Relaxed surfaces of CdSeS (P213)

Miller indices refer to the conventional cell with roughly a = 6.5 Å. A slab's termination, or an adsorbate's site, needn't be the most stable one. Unless it was free, the lattice is the bulk crystal's, which may come from another functional.

A (100) slab (8 Cd, 8 S and 8 Se atoms), relaxed in r2SCAN+rVV10:
24
Lattice="6.4775 0 0 0 6.4775 0 0 0 25.4225" pbc="T T F"
Se 2.63 2.506 7.033
S 0.631 5.741 7.133
Cd 0.147 3.27 7.973
Cd 2.992 6.407 8.067
Se 5.788 0.612 8.344
S 3.895 3.839 8.333
S 2.579 0.68 10.524
Se 0.704 3.946 10.52
Cd 3.408 3.229 10.902
Cd 6.439 0.137 11.044
S 5.867 2.65 11.771
Se 3.868 5.849 11.792
Se 2.61 2.61 13.63
S 0.611 5.888 13.652
Cd 0.039 3.376 14.379
Cd 3.07 6.467 14.52
Se 5.774 0.707 14.903
S 3.898 3.919 14.898
S 2.583 0.6 17.09
Se 0.689 3.851 17.079
Cd 6.331 0.032 17.449
Cd 3.485 3.168 17.356
S 5.846 2.503 18.29
Se 3.848 5.745 18.389

A (210) slab (16 Cd, 16 S and 16 Se atoms), relaxed in r2SCAN+rVV10:
48
Lattice="6.4775 0 0 0 14.4842 0 0 0 25.9036" pbc="T T F"
Se 1.06 4.386 7.598
S 3.485 12.575 7.788
Se 3.636 1.925 8.018
Cd 5.851 12.843 8.081
S 5.801 9.11 8.231
S 2.933 3.968 8.677
Cd 3.471 10.158 8.748
Cd 6.047 2.676 8.763
Se 0.699 10.754 8.866
Se 2.565 7.525 9.105
S 0.577 0.29 9.221
Cd 3.194 14.235 9.786
Cd 6.452 7.463 10.129
S 3.862 6.934 10.834
Se 5.767 14.187 10.978
S 5.7 3.509 11.245
Cd 3.145 4.378 11.435
Se 3.935 10.686 11.359
Cd 0.127 11.525 11.589
Se 0.538 5.247 11.727
S 2.625 12.438 11.78
Se 2.553 1.693 11.928
S 0.605 8.955 12.222
Cd 3.196 8.485 12.891
Cd 6.435 1.654 13.012
S 3.844 1.184 13.681
Se 5.792 8.446 13.975
S 5.863 12.185 14.123
Se 3.777 4.892 14.176
Cd 3.366 13.098 14.315
Cd 6.384 5.761 14.469
Se 0.696 13.937 14.545
S 2.461 6.63 14.659
Se 2.528 10.436 14.926
S 0.624 3.204 15.07
Cd 3.213 2.676 15.775
Cd 6.433 10.388 16.117
S 3.816 9.849 16.683
Se 5.804 2.614 16.798
Se 3.938 13.869 17.037
Cd 2.809 7.463 17.141
S 6.172 6.171 17.227
Cd 0.232 14.465 17.156
S 2.562 1.029 17.673
Cd 2.613 11.781 17.822
Se 0.397 8.214 17.886
S 0.246 12.048 18.116
Se 4.299 5.753 18.306

A (201) slab (16 Cd, 16 S and 16 Se atoms), relaxed in r2SCAN+rVV10 with the first 19 atoms held:
48
Lattice="6.4775 0 0 0 14.4842 0 0 0 25.7051" pbc="T T F"
Se 0.663 0.89 10.68
Cd 6.406 7.338 10.945
Cd 3.31 14.452 10.881
S 5.852 13.645 11.256
S 0.625 9.859 11.586
S 3.864 7.522 11.816
S 2.613 3.736 12.145
Cd 0.071 2.929 12.521
Cd 3.167 10.043 12.457
Se 3.902 2.007 12.721
Se 2.576 12.739 12.984
Se 5.814 10.435 13.314
Se 0.663 6.683 13.577
Cd 3.31 5.762 13.778
Cd 6.406 13.131 13.841
S 5.852 4.955 14.153
S 0.625 1.169 14.483
S 3.864 13.316 14.712
S 2.613 9.53 15.042
Se 2.944 1.577 6.674
Se 1.109 0.159 6.762
Se 0.73 9.656 7.748
Cd 6.29 1.784 8.245
S 5.81 8.009 8.377
Cd 3.283 8.894 8.497
S 0.669 4.176 8.584
S 3.802 1.8 8.766
S 2.7 12.621 9.116
Cd 3.104 4.123 9.639
Cd 0.357 11.611 9.665
Se 4.028 10.994 9.909
Se 2.589 6.849 10.103
Se 5.836 4.653 10.341
Cd 3.104 1.253 15.527
Se 3.961 7.83 15.562
Cd 0.196 8.589 15.637
Se 2.57 3.958 15.925
Se 5.817 1.878 16.186
Se 0.741 12.202 16.42
Cd 3.548 11.59 16.601
Cd 6.323 4.73 16.68
S 5.881 10.577 17.153
Cd 2.728 6.599 17.523
S 3.883 4.393 17.708
S 0.358 6.973 17.707
Cd 6.433 14.317 17.799
S 2.51 0.662 18.034
Se 3.925 13.486 18.587

A (302) slab (24 Cd, 24 S and 24 Se atoms), relaxed in r2SCAN+rVV10:
72
Lattice="6.4775 0 0 0 23.3551 0 0 0 25.1988" pbc="T T F"
S 3.506 1.107 7.718
Se 1.073 13.931 7.738
Se 2.693 15.618 7.791
S 2.503 20.571 7.829
Cd 5.873 1.47 7.947
Se 0.695 9.127 7.933
S 0.577 3.658 8.082
Se 3.99 18.905 8.125
S 5.765 7.398 8.239
Cd 3.208 8.189 8.588
Cd 0.131 19.77 8.561
Cd 2.985 3.159 9.131
Cd 6.116 15.226 9.398
Cd 3.336 22.532 9.429
S 2.709 11.773 9.554
Se 0.667 0.027 9.728
S 3.672 15.536 9.826
Se 5.715 3.882 9.884
Se 2.512 5.96 9.896
S 0.654 17.634 9.909
Cd 0.364 10.765 10.132
S 5.764 21.674 10.09
Se 4.039 10.08 10.238
Cd 6.3 6.525 10.661
Cd 3.267 18.048 10.711
Cd 3.265 13.376 11.484
Se 2.604 20.605 11.539
S 2.498 2.607 11.605
S 3.792 6.429 11.676
Se 5.863 18.152 11.69
Cd 6.368 1.837 11.776
S 0.652 8.789 11.846
Se 0.655 14.37 11.768
Se 3.782 0.802 11.887
S 5.865 12.537 11.898
Cd 3.236 8.889 12.628
Cd 6.475 20.754 12.571
Se 0.543 5.486 13.311
S 2.626 17.106 13.3
Cd 3.129 4.451 13.422
Se 3.894 15.273 13.431
S 3.891 20.854 13.353
Se 2.625 11.491 13.509
S 0.553 23.214 13.523
S 5.736 3.681 13.594
Se 5.843 9.038 13.66
Cd 0.026 16.267 13.715
Cd 0.028 11.595 14.488
Cd 3.061 23.118 14.538
Se 0.801 19.563 14.961
S 2.525 7.969 15.109
Cd 3.603 18.878 15.066
Se 5.751 0.328 15.303
Se 2.476 2.406 15.315
S 3.892 12.009 15.29
S 0.433 14.107 15.373
Se 3.906 6.261 15.47
S 5.948 17.87 15.644
Cd 0.097 7.111 15.77
Cd 2.877 14.417 15.801
Cd 6.223 3.129 16.067
Cd 3.37 9.873 16.638
Cd 6.447 21.454 16.61
S 2.526 22.245 16.96
S 3.816 2.63 17.117
Se 0.751 10.738 17.074
Cd 2.634 4.818 17.252
Se 3.934 20.516 17.265
S 5.742 9.072 17.37
Se 5.932 14.025 17.408
S 0.267 5.181 17.48
Se 4.312 15.712 17.461
